Relaxed crystal structures

Tl2AgTaS4 (Fddd), relaxed in r2SCAN+rVV10:
{"group": "Fddd", "origin": 2, "cell": {"a": 5.932, "b": 13.044, "c": 22.072}, "sites": [["Tl", "16g", 0.125, 0.125, 0.4463], ["Ag", "8a", 0.125, 0.125, 0.125], ["Ta", "8b", 0.125, 0.125, 0.625], ["S", "32h", 0.0872, 0.2719, 0.9362]]}

Tl2AgTaS4 (C2/c), relaxed in r2SCAN+rVV10:
{"group": "C2/c", "cell": {"a": 12.936, "b": 5.976, "c": 12.094, "beta": 113.81}, "sites": [["Tl", "8f", 0.1945, 0.102, 0.1002], ["Ag", "4e", 0, 0.4286, 0.25], ["Ta", "4e", 0, 0.9285, 0.25], ["S", "8f", 0.0282, 0.2823, 0.6073], ["S", "8f", 0.1584, 0.1398, 0.3461]]}

Tl2AgSbS4 (C2/c), relaxed in r2SCAN+rVV10:
{"group": "C2/c", "cell": {"a": 12.696, "b": 6.457, "c": 11.708, "beta": 115.97}, "sites": [["Tl", "8f", 0.2136, 0.1035, 0.1141], ["Ag", "4e", 0, 0.4244, 0.25], ["Sb", "4e", 0, 0.9266, 0.25], ["S", "8f", 0.0251, 0.2868, 0.6017], ["S", "8f", 0.1657, 0.1378, 0.3508]]}

Tl2AgSbS4 (Cc), relaxed in r2SCAN+rVV10:
{"group": "Cc", "cell": {"a": 12.894, "b": 6.266, "c": 12.166, "beta": 118.55}, "sites": [["Tl", "4a", 0, 0.0855, 0], ["Tl", "4a", 0.076, 0.3813, 0.7569], ["Ag", "4a", 0.3604, 0.0972, 0.7952], ["Sb", "4a", 0.2772, 0.4109, 0.1226], ["S", "4a", 0.1039, 0.3926, 0.5147], ["S", "4a", 0.2525, 0.2258, 0.2797], ["S", "4a", 0.3083, 0.179, 0.9917], ["S", "4a", 0.4499, 0.381, 0.7337]]}

Tl2AgTaS4 (C2), relaxed in r2SCAN+rVV10:
{"group": "C2", "cell": {"a": 11.927, "b": 5.896, "c": 6.876, "beta": 118.8}, "sites": [["Tl", "4c", 0.3313, 0.02, 0.3832], ["Ag", "2a", 0, 0.7158, 0], ["Ta", "2a", 0, 0.2174, 0], ["S", "4c", 0.0581, 0.0021, 0.3106], ["S", "4c", 0.1764, 0.4309, 0.072]]}

Tl2AgTaS4 (Cm), relaxed in r2SCAN+rVV10:
{"group": "Cm", "cell": {"a": 6.832, "b": 11.874, "c": 6.025, "beta": 120.21}, "sites": [["Tl", "4b", 0, 0.1964, 0], ["Ag", "2a", 0.4968, 0, 0.2468], ["Ta", "2a", 0.4738, 0, 0.7317], ["S", "2a", 0.163, 0, 0.7838], ["S", "2a", 0.8006, 0, 0.1236], ["S", "4b", 0.4914, 0.1594, 0.5289]]}

Tl2AgVS4 (C2/c), relaxed in r2SCAN+rVV10:
{"group": "C2/c", "cell": {"a": 12.938, "b": 5.785, "c": 12.014, "beta": 116.48}, "sites": [["Tl", "8f", 0.1918, 0.0999, 0.1055], ["Ag", "4e", 0, 0.4135, 0.25], ["V", "4e", 0, 0.9131, 0.25], ["S", "8f", 0.0265, 0.2863, 0.6125], ["S", "8f", 0.1558, 0.1136, 0.3508]]}
